Relaxed structures from a DFT study of these cases:
- interstitial O in Ti2AlC (P63/mmc)
- a neutral Al vacancy in Ti2AlC (P63/mmc)
- O trapped at a vacancy of Al in Ti2AlC (P63/mmc)
- a neutral C vacancy in Ti2AlC (P63/mmc)
- O trapped at a vacancy of C in Ti2AlC (P63/mmc)
- a neutral Ti vacancy in Ti2AlC (P63/mmc); reconstructed, with one Al atom moved from its own site to a site of Ti
- O trapped at a vacancy of Ti in Ti2AlC (P63/mmc)
- O migration by the interstitial mechanism in Ti2AlC (P63/mmc)

They can include metastable forms, forms that only their symmetry keeps from distorting, and reference structures, such as a clean host or a free molecule. Many lattices were held, and may come from another functional. Learned potentials proposed many of the starting structures, and made any amorphous part.

A supercell (32 Al, 32 C, 1 O and 64 Ti atoms), relaxed in r2SCAN:
129
Lattice="6.1131 -10.5883 0 -6.1131 -10.5883 0 0 0 -13.7095" pbc="T T T"
C 0 -21.169 -13.681
C -1.522 -18.534 -13.681
C 1.521 -18.534 -13.681
Ti -1.533 -16.752 -12.558
Ti 1.532 -16.752 -12.558
Ti -3.061 -14.121 -12.567
Ti 0 -14.117 -12.557
Ti 3.06 -14.121 -12.567
Ti -4.576 -11.482 -12.558
Ti -1.527 -11.473 -12.558
Ti 1.527 -11.473 -12.558
Ti 4.575 -11.482 -12.558
Ti -3.044 -8.827 -12.559
Ti 0 -8.819 -12.567
Ti 3.043 -8.827 -12.559
Ti -1.528 -6.176 -12.562
Ti 1.527 -6.176 -12.562
Ti 0 -3.531 -12.56
Ti 0 -19.412 -12.454
O 0 -19.411 -10.282
Al 0 -17.483 -10.281
Al -1.555 -14.953 -10.282
Al 1.554 -14.953 -10.282
Al -3.032 -12.4 -10.282
Al 0 -12.354 -10.282
Al 3.031 -12.4 -10.282
Al -4.445 -9.787 -10.282
Al 4.444 -9.787 -10.281
Al -1.476 -9.706 -10.282
Al 1.475 -9.706 -10.282
Al -3.054 -7.056 -10.282
Al 3.053 -7.056 -10.282
Al 0 -7.05 -10.282
Al -1.525 -4.41 -10.282
Al 1.524 -4.41 -10.282
Al -0.001 -1.765 -10.282
Ti 0 -19.412 -8.109
Ti -1.533 -16.752 -8.005
Ti 1.532 -16.752 -8.005
Ti -3.061 -14.121 -7.997
Ti 0 -14.117 -8.007
Ti 3.06 -14.121 -7.997
Ti -4.576 -11.482 -8.006
Ti -1.527 -11.473 -8.006
Ti 1.527 -11.473 -8.006
Ti 4.575 -11.482 -8.006
Ti -3.044 -8.827 -8.004
Ti -0.001 -8.819 -7.997
Ti 3.043 -8.827 -8.004
Ti -1.528 -6.176 -8.002
Ti 1.527 -6.176 -8.002
Ti 0 -3.531 -8.003
C -0.001 -21.169 -6.882
C -1.522 -18.534 -6.882
C 1.521 -18.534 -6.882
C 0 -15.882 -6.853
C -3.056 -10.589 -6.853
C 0 -10.588 -6.851
C 3.055 -10.589 -6.853
C 0 -5.294 -6.851
C -1.529 -13.236 -6.85
C 1.528 -13.236 -6.85
C -1.528 -7.94 -6.847
C 1.527 -7.94 -6.847
C -3.056 -5.295 -6.846
C 3.055 -5.295 -6.846
C -1.528 -2.649 -6.847
C 1.527 -2.649 -6.847
Ti 0 -17.659 -5.724
Ti -1.528 -15.001 -5.699
Ti 1.527 -15.001 -5.699
Ti -3.057 -12.352 -5.7
Ti -0.001 -12.353 -5.704
Ti 3.056 -12.352 -5.7
Ti -4.595 -9.7 -5.724
Ti -1.529 -9.706 -5.7
Ti 1.529 -9.706 -5.7
Ti 4.594 -9.7 -5.724
Ti -3.064 -7.063 -5.706
Ti 0 -7.057 -5.697
Ti 3.063 -7.063 -5.706
Ti -1.526 -4.413 -5.696
Ti 1.526 -4.413 -5.696
Ti 0 -1.757 -5.707
Al 0 -19.412 -3.427
Al -1.516 -16.778 -3.427
Al 1.516 -16.778 -3.427
Al -3.056 -14.12 -3.427
Al 0 -14.118 -3.427
Al 3.055 -14.12 -3.427
Al -4.589 -11.457 -3.427
Al -1.528 -11.473 -3.427
Al 1.527 -11.473 -3.427
Al 4.588 -11.457 -3.427
Al -3.072 -8.83 -3.427
Al 0 -8.825 -3.427
Al 3.071 -8.83 -3.427
Al -1.535 -6.182 -3.427
Al 1.534 -6.182 -3.427
Al -0.001 -3.522 -3.427
Ti -1.528 -15.001 -1.155
Ti 1.527 -15.001 -1.155
Ti -3.057 -12.352 -1.154
Ti 0 -12.353 -1.151
Ti 3.056 -12.352 -1.154
Ti -1.529 -9.707 -1.154
Ti 1.529 -9.707 -1.154
Ti 0 -7.057 -1.157
Ti -1.526 -4.413 -1.158
Ti 1.526 -4.413 -1.158
Ti 0 -17.659 -1.129
Ti -4.595 -9.7 -1.13
Ti 4.594 -9.7 -1.13
Ti -3.064 -7.063 -1.148
Ti 3.063 -7.063 -1.148
Ti 0 -1.757 -1.147
C 0 -15.882 -0.001
C -1.529 -13.236 -0.004
C 1.528 -13.236 -0.004
C -3.056 -10.589 -0.001
C 0 -10.588 -0.003
C 3.055 -10.589 -0.001
C -1.528 -7.94 -0.007
C 1.527 -7.94 -0.007
C -3.056 -5.295 -0.008
C 0 -5.295 -0.003
C 3.055 -5.295 -0.008
C -1.527 -2.649 -0.007
C 1.527 -2.649 -0.007

A supercell (31 Al, 32 C, 1 O and 64 Ti atoms), relaxed in r2SCAN:
128
Lattice="6.1131 -10.5883 0 -6.1131 -10.5883 0 0 0 -13.7095" pbc="T T T"
C 1.527 -18.529 -13.704
C -0.001 -15.884 -13.704
C -1.53 -13.241 -13.7
C 1.529 -13.241 -13.7
C -3.062 -10.588 -13.701
C 0 -10.588 -13.702
C 3.061 -10.588 -13.701
C -1.532 -7.937 -13.7
C 1.531 -7.937 -13.7
C 4.585 -7.941 -13.704
C -1.527 -2.648 -13.707
C 1.525 -2.648 -13.707
Ti -0.001 -19.411 -12.556
Ti -1.527 -16.766 -12.556
Ti 1.525 -16.766 -12.556
Ti -3.066 -14.126 -12.564
Ti -0.001 -14.121 -12.553
Ti 3.065 -14.126 -12.564
Ti -4.596 -11.476 -12.565
Ti -1.527 -11.47 -12.55
Ti 1.526 -11.47 -12.55
Ti 4.595 -11.476 -12.565
Ti -3.059 -8.823 -12.554
Ti -0.001 -8.827 -12.55
Ti 3.058 -8.823 -12.554
Ti -1.531 -6.164 -12.565
Ti 1.529 -6.164 -12.565
Ti 0 -3.531 -12.521
Al -0.001 -17.646 -10.285
Al -1.54 -14.996 -10.284
Al 1.539 -14.996 -10.283
Al -3.065 -12.357 -10.282
Al -0.001 -12.353 -10.282
Al 3.063 -12.357 -10.282
Al -4.587 -9.719 -10.284
Al -1.528 -9.707 -10.283
Al 1.527 -9.707 -10.283
Al 4.585 -9.719 -10.284
Al -3.049 -7.051 -10.284
Al 3.047 -7.051 -10.284
Al -0.001 -7.05 -10.283
Al -1.524 -4.409 -10.269
Al 1.523 -4.409 -10.269
Al -0.001 -1.77 -10.269
Ti -0.001 -19.419 -8.017
Ti -1.533 -16.764 -8.017
Ti 1.532 -16.764 -8.017
Ti -3.062 -14.112 -7.998
Ti -0.001 -14.116 -8.014
Ti 3.061 -14.112 -7.998
Ti -4.582 -11.48 -7.998
Ti -1.532 -11.474 -8.002
Ti 1.53 -11.474 -8.002
Ti 4.581 -11.48 -7.998
Ti -3.054 -8.827 -8.014
Ti -0.001 -8.822 -8.003
Ti 3.053 -8.827 -8.014
Ti -1.52 -6.177 -7.998
Ti 1.519 -6.177 -7.998
Ti -0.001 -3.531 -7.97
C -1.526 -18.529 -6.874
C 1.525 -18.529 -6.874
C -0.001 -15.887 -6.874
C -1.528 -13.237 -6.857
C 1.526 -13.237 -6.857
C -3.056 -10.589 -6.857
C -0.001 -10.589 -6.854
C 3.055 -10.589 -6.857
C -1.529 -7.944 -6.858
C 1.528 -7.944 -6.858
C -3.058 -5.296 -6.855
C 3.057 -5.296 -6.855
C -0.001 0 -6.855
C -0.001 -5.287 -6.812
C -1.522 -2.652 -6.813
C 1.52 -2.652 -6.813
Ti -0.001 -17.65 -5.72
Ti -1.514 -15.005 -5.715
Ti 1.513 -15.005 -5.715
Ti -3.056 -12.354 -5.69
Ti -0.001 -12.354 -5.704
Ti 3.055 -12.353 -5.69
Ti -4.58 -9.693 -5.713
Ti -1.531 -9.706 -5.703
Ti 1.53 -9.706 -5.703
Ti 4.579 -9.693 -5.713
Ti -3.067 -7.072 -5.714
Ti -0.001 -7.062 -5.69
Ti 3.066 -7.072 -5.714
Ti -1.576 -4.44 -5.698
Ti 1.575 -4.44 -5.698
Ti -0.001 -1.71 -5.697
Al -0.001 -19.399 -3.434
Al -1.514 -16.779 -3.433
Al 1.513 -16.779 -3.433
Al -2.929 -14.1 -3.436
Al -0.001 -14.128 -3.426
Al 2.928 -14.1 -3.436
Al -1.495 -11.453 -3.421
Al 1.494 -11.453 -3.421
Al -4.496 -11.373 -3.436
Al 4.495 -11.373 -3.436
Al -0.001 -8.863 -3.422
Al -3.063 -8.821 -3.426
Al 3.062 -8.821 -3.426
Al -1.574 -6.303 -3.437
Al 1.572 -6.303 -3.437
O 0 -3.531 -2.26
Ti -1.446 -4.364 -1.215
Ti 1.444 -4.364 -1.215
Ti 0 -1.861 -1.216
Ti -0.001 -17.648 -1.146
Ti -1.533 -15.003 -1.145
Ti 1.532 -15.003 -1.145
Ti 0 -12.352 -1.142
Ti -3.032 -12.339 -1.143
Ti 3.032 -12.339 -1.143
Ti -4.589 -9.709 -1.149
Ti -1.529 -9.705 -1.144
Ti 1.527 -9.705 -1.144
Ti 4.588 -9.709 -1.149
Ti -3.056 -7.055 -1.147
Ti -0.001 -7.088 -1.142
Ti 3.054 -7.055 -1.148
C -3.051 -5.291 -0.008
C -0.001 -5.293 0.001
C 3.05 -5.291 -0.008
C -0.001 -0.008 -0.008

A supercell (31 Al, 32 C, 1 O and 64 Ti atoms), relaxed in r2SCAN:
128
Lattice="6.1131 -10.5883 0 -6.1131 -10.5883 0 0 0 -13.7095" pbc="T T T"
C -1.524 -18.528 -13.689
C 0.001 -15.884 -13.699
C -1.529 -13.236 -13.705
C -3.057 -10.588 -13.704
C 0 -10.588 -13.698
C 3.057 -10.586 -13.698
C 6.112 -10.588 -13.707
C -4.585 -7.941 -13.698
C -1.528 -7.944 -13.708
C 1.531 -7.943 -13.698
C 3.056 -5.296 -13.707
Ti 1.54 -16.759 -12.561
Ti -3.066 -14.112 -12.565
Ti 0.001 -14.117 -12.552
Ti 3.074 -14.119 -12.593
Ti -4.585 -11.483 -12.565
Ti -1.531 -11.474 -12.555
Ti 1.531 -11.474 -12.552
Ti 4.583 -11.489 -12.571
Ti -3.055 -8.824 -12.552
Ti -0.001 -8.821 -12.552
Ti -1.52 -6.161 -12.594
Ti 1.512 -6.171 -12.571
Ti -0.015 -3.539 -12.634
Ti 0.002 -19.418 -12.547
Ti -1.531 -16.761 -12.548
Ti 3.057 -8.825 -12.542
Al 0.011 -17.641 -10.281
Al -1.54 -14.988 -10.281
Al 1.553 -14.986 -10.281
Al -3.064 -12.356 -10.281
Al 0 -12.352 -10.281
Al 3.067 -12.373 -10.281
Al -4.582 -9.722 -10.281
Al -1.527 -9.707 -10.281
Al 1.523 -9.708 -10.281
Al 4.589 -9.734 -10.281
Al -3.034 -7.042 -10.281
Al -0.014 -7.038 -10.281
Al 3.035 -7.041 -10.281
Al -1.514 -4.403 -10.281
Al 1.496 -4.398 -10.281
Al -0.005 -1.797 -10.281
Ti 0.002 -19.418 -8.014
Ti -1.531 -16.761 -8.014
Ti 1.54 -16.758 -8
Ti -3.065 -14.112 -7.997
Ti 0.002 -14.117 -8.009
Ti 3.074 -14.119 -7.968
Ti -4.585 -11.483 -7.997
Ti -1.531 -11.474 -8.006
Ti 1.531 -11.474 -8.009
Ti 4.583 -11.489 -7.99
Ti -3.054 -8.824 -8.009
Ti 0 -8.821 -8.009
Ti 3.057 -8.825 -8.019
Ti -1.52 -6.161 -7.967
Ti 1.513 -6.171 -7.991
Ti -0.015 -3.539 -7.927
C -1.524 -18.527 -6.872
C 0.001 -15.884 -6.862
C -1.528 -13.236 -6.856
C 1.527 -13.234 -6.853
C -3.056 -10.588 -6.857
C 0.001 -10.588 -6.863
C 3.057 -10.586 -6.863
C -4.585 -7.94 -6.864
C -1.527 -7.943 -6.853
C 1.531 -7.943 -6.863
C 3.057 -5.296 -6.855
C -0.001 0 -6.854
C -3.053 -5.293 -6.82
C -0.01 -5.287 -6.764
C -1.526 -2.66 -6.765
C 1.523 -2.651 -6.802
Ti -0.001 -17.649 -5.712
Ti -1.521 -15.001 -5.71
Ti 1.513 -14.995 -5.7
Ti -3.049 -12.348 -5.692
Ti -0.003 -12.347 -5.706
Ti 3.037 -12.332 -5.689
Ti -4.581 -9.699 -5.708
Ti -1.525 -9.711 -5.705
Ti 1.531 -9.705 -5.712
Ti 4.579 -9.691 -5.712
Ti -3.059 -7.076 -5.699
Ti 0.008 -7.087 -5.688
Ti 3.065 -7.072 -5.713
Ti 1.585 -4.44 -5.685
Ti 0.005 -1.702 -5.684
Ti -1.581 -4.443 -5.551
Al 0 -19.401 -3.426
Al -1.514 -16.781 -3.426
Al 1.525 -16.769 -3.426
Al -3.024 -14.136 -3.426
Al -0.043 -14.113 -3.426
Al 2.951 -14.041 -3.425
Al -1.526 -11.469 -3.426
Al -4.579 -11.431 -3.426
Al 1.489 -11.422 -3.426
Al 4.564 -11.39 -3.426
Al -3.069 -8.872 -3.426
Al 0.023 -8.886 -3.426
Al 3.056 -8.831 -3.426
Al -1.516 -6.312 -3.426
Al 1.589 -6.231 -3.426
O -1.524 -4.413 -3.426
Ti -1.582 -4.444 -1.301
Ti 1.512 -14.995 -1.152
Ti -3.049 -12.348 -1.161
Ti 3.036 -12.332 -1.163
Ti -3.059 -7.077 -1.153
Ti 0.008 -7.088 -1.163
Ti 1.584 -4.44 -1.167
Ti 0.004 -1.702 -1.168
Ti -0.001 -17.649 -1.139
Ti -1.522 -15.001 -1.142
Ti -0.003 -12.347 -1.145
Ti -4.581 -9.699 -1.144
Ti -1.525 -9.711 -1.147
Ti 1.531 -9.705 -1.14
Ti 4.578 -9.691 -1.14
Ti 3.065 -7.073 -1.139
C -0.01 -5.287 -0.087
C -1.527 -2.66 -0.087
C 1.523 -2.651 -0.051
C 1.527 -13.234 0.001
C -3.053 -5.293 -0.032

A supercell (32 Al, 31 C, 1 O and 64 Ti atoms), relaxed in r2SCAN:
128
Lattice="6.1131 -10.5883 0 -6.1131 -10.5883 0 0 0 -13.7095" pbc="T T T"
Ti 0.001 -19.407 -12.553
Ti -1.527 -16.771 -12.559
Ti 1.528 -16.771 -12.559
Ti -3.06 -14.114 -12.559
Ti 0.001 -14.118 -12.558
Ti 3.062 -14.114 -12.559
Ti -4.579 -11.474 -12.553
Ti -1.533 -11.469 -12.558
Ti 1.534 -11.469 -12.558
Ti 4.58 -11.474 -12.553
Ti -3.054 -8.823 -12.554
Ti 0.001 -8.825 -12.56
Ti 3.056 -8.823 -12.554
Ti -1.529 -6.176 -12.561
Ti 1.53 -6.176 -12.561
Ti 0.001 -3.531 -12.555
Al 0.001 -17.653 -10.287
Al -1.53 -14.999 -10.284
Al 1.531 -14.999 -10.284
Al -3.063 -12.346 -10.287
Al 0.001 -12.348 -10.284
Al 3.064 -12.346 -10.287
Al -4.585 -9.706 -10.288
Al -1.522 -9.702 -10.281
Al 1.524 -9.702 -10.281
Al 4.587 -9.706 -10.287
Al -3.051 -7.054 -10.281
Al 0.001 -7.057 -10.283
Al 3.053 -7.054 -10.281
Al -1.527 -4.414 -10.282
Al 1.529 -4.414 -10.282
Al 0.001 -1.76 -10.288
Ti 0.001 -19.413 -8.006
Ti -1.528 -16.766 -8.007
Ti 1.529 -16.766 -8.007
Ti -3.057 -14.118 -8.007
Ti 0.001 -14.118 -8.007
Ti 3.058 -14.118 -8.007
Ti -4.585 -11.47 -8.007
Ti -1.528 -11.47 -8.007
Ti 1.529 -11.47 -8.007
Ti 4.586 -11.471 -8.007
Ti -3.056 -8.824 -8.007
Ti 0.001 -8.823 -8.004
Ti 3.058 -8.824 -8.007
Ti -1.527 -6.177 -8.004
Ti 1.528 -6.177 -8.004
Ti 0.001 -3.529 -8.006
C 0.001 -15.883 -6.856
C -1.528 -13.235 -6.856
C 1.53 -13.235 -6.856
C -3.057 -10.588 -6.855
C 0.001 -10.588 -6.855
C 3.058 -10.588 -6.855
C -4.585 -7.942 -6.855
C -1.528 -7.941 -6.853
C 1.53 -7.941 -6.853
C 4.586 -7.942 -6.855
C -3.056 -5.294 -6.855
C 0.001 -5.293 -6.853
C 3.057 -5.294 -6.855
C -1.527 -2.646 -6.855
C 1.529 -2.646 -6.855
C 0.001 0 -6.855
Ti 0.001 -17.647 -5.703
Ti -1.527 -14.999 -5.705
Ti 1.528 -14.999 -5.705
Ti -3.056 -12.352 -5.702
Ti 0.001 -12.353 -5.705
Ti 3.058 -12.352 -5.703
Ti -4.585 -9.706 -5.703
Ti -1.528 -9.706 -5.702
Ti 1.529 -9.706 -5.702
Ti 4.586 -9.706 -5.703
Ti -3.057 -7.058 -5.703
Ti 0.001 -7.058 -5.702
Ti 3.058 -7.058 -5.703
Ti -1.528 -4.411 -5.703
Ti 1.529 -4.411 -5.703
Ti 0.001 -1.763 -5.703
Al 0.001 -19.416 -3.421
Al -1.527 -16.762 -3.428
Al 1.529 -16.762 -3.428
Al -3.051 -14.122 -3.428
Al 0.001 -14.119 -3.427
Al 3.053 -14.122 -3.428
Al -4.586 -11.471 -3.422
Al -1.522 -11.475 -3.428
Al 1.524 -11.475 -3.428
Al 4.587 -11.471 -3.422
Al -3.063 -8.831 -3.423
Al 0.001 -8.829 -3.425
Al 3.064 -8.83 -3.422
Al -1.53 -6.177 -3.425
Al 1.532 -6.177 -3.425
Al 0.001 -3.523 -3.423
Ti 0 -17.646 -1.155
Ti -3.054 -12.353 -1.155
Ti 3.056 -12.353 -1.155
Ti -4.579 -9.702 -1.157
Ti -1.533 -9.707 -1.151
Ti 1.534 -9.707 -1.151
Ti 4.58 -9.702 -1.157
Ti -3.06 -7.062 -1.151
Ti 0.001 -7.058 -1.151
Ti 3.062 -7.062 -1.151
Ti -1.527 -4.405 -1.15
Ti 1.528 -4.405 -1.15
Ti 0.001 -1.769 -1.156
Ti -1.529 -15.001 -1.149
Ti 1.53 -15.001 -1.149
Ti 0.001 -12.351 -1.149
C 0.001 -15.883 0.001
C -4.591 -13.223 0
C -1.528 -13.235 0.001
C 1.529 -13.235 0.001
C -3.07 -10.588 0
C 0.001 -10.588 0
C 3.071 -10.588 0
C -4.591 -7.953 0
C 4.592 -7.954 0
C -1.528 -7.941 -0.001
C 1.529 -7.941 -0.001
C -3.056 -5.294 0
C 0.001 -5.293 -0.001
C 3.057 -5.294 0
C -1.521 -2.635 0
O 0.001 0 0

A supercell (32 Al, 32 C, 1 O and 63 Ti atoms), relaxed in r2SCAN:
128
Lattice="6.1131 -10.5883 0 -6.1131 -10.5883 0 0 0 -13.7095" pbc="T T T"
C 1.521 -18.533 -13.701
C -0.003 -15.884 -13.702
C -1.534 -13.238 -13.699
C 1.527 -13.237 -13.705
C 4.571 -13.249 -13.702
C -3.08 -10.601 -13.69
C 3.058 -10.594 -13.691
C 4.583 -7.938 -13.696
C 3.051 -5.29 -13.706
C 1.524 -2.667 -13.684
C -0.014 -21.139 -13.632
Ti -1.533 -16.759 -12.554
Ti 1.528 -16.758 -12.555
Ti -1.533 -11.476 -12.553
Ti 1.519 -11.473 -12.555
Ti -3.06 -8.824 -12.555
Ti -0.008 -8.826 -12.563
Ti -1.526 -6.185 -12.564
Ti 1.517 -6.186 -12.558
Ti -0.01 -3.532 -12.578
Ti -0.003 -19.389 -12.535
Ti -3.051 -14.119 -12.546
Ti -0.001 -14.124 -12.549
Ti 3.04 -14.121 -12.549
Ti -4.598 -11.483 -12.502
Ti 4.572 -11.479 -12.527
Ti 3.043 -8.819 -12.549
Al -0.001 -17.627 -10.279
Al -1.528 -15.003 -10.283
Al 1.537 -14.998 -10.283
Al -3.052 -12.36 -10.278
Al 0.002 -12.351 -10.288
Al 3.048 -12.358 -10.277
Al -4.586 -9.699 -10.275
Al -1.524 -9.702 -10.289
Al 1.523 -9.704 -10.283
Al 4.579 -9.706 -10.275
Al -3.046 -7.05 -10.288
Al -0.001 -7.06 -10.284
Al 3.048 -7.051 -10.281
Al -1.521 -4.412 -10.279
Al 1.512 -4.41 -10.28
Al -0.012 -1.79 -10.271
Ti -0.003 -19.412 -8.018
Ti -1.531 -16.765 -8.014
Ti 1.54 -16.756 -8.019
Ti -3.056 -14.12 -8.015
Ti 0.011 -14.12 -8.027
Ti 3.071 -14.111 -8.004
Ti -4.58 -11.477 -8.016
Ti -1.52 -11.469 -8.019
Ti 1.535 -11.469 -8.008
Ti 4.584 -11.476 -8.004
Ti -3.047 -8.82 -8.019
Ti 0.005 -8.822 -8.004
Ti 3.058 -8.825 -8.003
Ti -1.515 -6.173 -8
Ti 1.524 -6.177 -8
Ti 0.004 -3.532 -7.975
C -1.525 -18.529 -6.862
C 1.532 -18.514 -6.884
C 0.008 -15.884 -6.876
C -1.51 -13.244 -6.885
C 1.534 -13.237 -6.868
C -6.109 -10.591 -6.865
C -3.05 -10.587 -6.879
C 0.005 -10.587 -6.86
C 3.061 -10.588 -6.855
C -1.523 -7.942 -6.858
C 1.532 -7.943 -6.851
C -3.046 -5.288 -6.854
C 3.057 -5.294 -6.856
C -4.583 -13.235 -6.838
C 0.006 -5.294 -6.818
C -1.516 -2.645 -6.822
Ti 0.005 -17.641 -5.721
Ti -1.504 -15.004 -5.725
Ti 1.525 -14.997 -5.714
Ti -3.019 -12.372 -5.736
Ti 0.007 -12.357 -5.723
Ti 3.051 -12.354 -5.7
Ti -4.58 -9.667 -5.741
Ti -1.53 -9.711 -5.707
Ti 1.533 -9.711 -5.698
Ti 4.591 -9.702 -5.698
Ti -3.055 -7.058 -5.715
Ti 0.003 -7.068 -5.695
Ti 3.063 -7.059 -5.705
Ti -1.55 -4.426 -5.695
Ti 1.565 -4.423 -5.7
Ti 0.01 -1.719 -5.709
Al -4.221 -11.258 -3.673
Al -2.978 -14.174 -3.454
Al -0.009 -19.367 -3.444
Al -1.511 -16.773 -3.431
Al 1.511 -16.765 -3.434
Al 0.007 -14.131 -3.434
Al 3.03 -14.129 -3.429
Al -1.448 -11.492 -3.434
Al 1.491 -11.486 -3.424
Al 4.34 -11.355 -3.427
Al -0.001 -8.838 -3.424
Al 3.026 -8.77 -3.422
Al -3.031 -8.74 -3.432
Al -1.536 -6.194 -3.427
Al 1.532 -6.2 -3.428
O -4.874 -11.67 -2.123
Ti -1.542 -9.717 -1.154
Ti -0.004 -7.066 -1.159
Ti -1.564 -4.432 -1.15
Ti 0 -17.65 -1.142
Ti -1.523 -14.992 -1.144
Ti 1.513 -14.999 -1.148
Ti -0.005 -12.36 -1.138
Ti 3.067 -12.354 -1.146
Ti -3.095 -12.339 -1.145
Ti -4.595 -9.748 -1.139
Ti 1.527 -9.712 -1.147
Ti 4.567 -9.695 -1.125
Ti -3.066 -7.064 -1.145
Ti 3.053 -7.062 -1.146
Ti 1.562 -4.447 -1.139
Al -0.052 -1.675 -1.009
C -0.007 -10.592 0
C -1.536 -7.947 -0.004
C 1.522 -7.946 -0.001
C -3.055 -5.291 -0.005
C -0.005 -5.287 -0.032

A supercell (32 Al, 32 C, 1 O and 63 Ti atoms), relaxed in r2SCAN:
128
Lattice="6.1131 -10.5883 0 -6.1131 -10.5883 0 0 0 -13.7095" pbc="T T T"
C 0 -21.168 -13.697
C 0 -15.882 -13.708
C -4.572 -13.237 -13.673
C -1.534 -13.237 -13.703
C 1.534 -13.237 -13.703
C 4.571 -13.238 -13.673
C -3.068 -10.59 -13.701
C 0 -10.586 -13.703
C 3.067 -10.591 -13.701
C -1.533 -7.935 -13.705
C 1.532 -7.935 -13.705
Ti 0 -19.402 -12.553
Ti -1.526 -16.762 -12.559
Ti 1.525 -16.762 -12.559
Ti -3.054 -14.129 -12.561
Ti 0 -14.121 -12.556
Ti 3.053 -14.129 -12.561
Ti -4.602 -11.479 -12.56
Ti -1.524 -11.467 -12.551
Ti 1.523 -11.467 -12.551
Ti 4.602 -11.479 -12.56
Ti -3.056 -8.82 -12.558
Ti 0 -8.82 -12.554
Ti 3.055 -8.82 -12.558
Ti -1.528 -6.163 -12.571
Ti 1.528 -6.163 -12.571
Ti 0 -3.517 -12.521
Al 0 -17.641 -10.285
Al -1.531 -15.001 -10.282
Al 1.53 -15.001 -10.282
Al -3.063 -12.356 -10.281
Al -0.001 -12.355 -10.285
Al 3.062 -12.356 -10.281
Al -4.586 -9.711 -10.283
Al -1.527 -9.704 -10.284
Al 1.526 -9.704 -10.285
Al 4.585 -9.711 -10.283
Al -3.049 -7.048 -10.288
Al 0 -7.048 -10.286
Al 3.048 -7.048 -10.288
Al -1.526 -4.408 -10.271
Al 1.525 -4.408 -10.271
Al 0 -1.768 -10.267
Ti 0 -19.419 -8.015
Ti -1.533 -16.765 -8.017
Ti 1.532 -16.765 -8.017
Ti -3.061 -14.112 -8.001
Ti -0.001 -14.116 -8.015
Ti 3.061 -14.112 -8.001
Ti -4.582 -11.479 -8
Ti -1.532 -11.473 -8.003
Ti 1.531 -11.473 -8.003
Ti 4.581 -11.479 -8
Ti -3.055 -8.827 -8.012
Ti 0 -8.822 -8.002
Ti 3.054 -8.827 -8.012
Ti -1.52 -6.177 -8
Ti 1.52 -6.177 -8
Ti -0.001 -3.531 -7.974
C 1.526 -18.531 -6.872
C 0 -15.887 -6.874
C -1.528 -13.237 -6.859
C 1.527 -13.237 -6.859
C -3.057 -10.589 -6.857
C 0 -10.589 -6.854
C 3.056 -10.589 -6.857
C -1.529 -7.944 -6.858
C 1.528 -7.944 -6.858
C 4.587 -7.942 -6.872
C -3.057 -5.296 -6.856
C 3.056 -5.296 -6.856
C -0.001 -0.001 -6.855
C 0 -5.288 -6.817
C -1.522 -2.652 -6.818
C 1.521 -2.652 -6.818
Ti 0 -17.649 -5.718
Ti -1.514 -15.005 -5.717
Ti 1.513 -15.005 -5.717
Ti -3.056 -12.355 -5.692
Ti 0 -12.355 -5.706
Ti 3.055 -12.355 -5.692
Ti -4.581 -9.695 -5.707
Ti -1.531 -9.707 -5.7
Ti 1.53 -9.707 -5.7
Ti 4.58 -9.695 -5.707
Ti -3.066 -7.069 -5.714
Ti -0.001 -7.062 -5.692
Ti 3.065 -7.069 -5.714
Ti -1.574 -4.439 -5.701
Ti 1.573 -4.439 -5.701
Ti -0.001 -1.714 -5.706
Al -0.001 -19.394 -3.434
Al -1.511 -16.776 -3.435
Al 1.51 -16.776 -3.435
Al -2.936 -14.113 -3.441
Al -0.001 -14.128 -3.427
Al 2.934 -14.113 -3.441
Al -1.487 -11.454 -3.422
Al 1.486 -11.454 -3.422
Al -4.456 -11.366 -3.44
Al 4.455 -11.365 -3.44
Al 0 -8.855 -3.421
Al -3.055 -8.805 -3.426
Al 3.054 -8.804 -3.426
Al -1.568 -6.286 -3.438
Al 1.567 -6.285 -3.438
O 0 -3.37 -2.18
Ti -4.594 -9.718 -1.152
Ti 4.593 -9.718 -1.152
Ti -3.057 -7.051 -1.151
Ti 3.056 -7.051 -1.151
Ti -1.437 -4.347 -1.215
Ti 1.436 -4.347 -1.214
Al 0 -1.805 -1.159
Ti 0 -17.643 -1.15
Ti -1.533 -15.001 -1.148
Ti 1.532 -15.001 -1.148
Ti 0 -12.351 -1.144
Ti -3.047 -12.341 -1.138
Ti 3.047 -12.341 -1.138
Ti -1.529 -9.704 -1.144
Ti 1.528 -9.704 -1.144
Ti 0 -7.075 -1.148
C -4.587 -7.944 -0.001
C 4.586 -7.944 -0.001
C -3.048 -5.286 -0.014
C 0 -5.277 -0.008
C 3.047 -5.286 -0.014
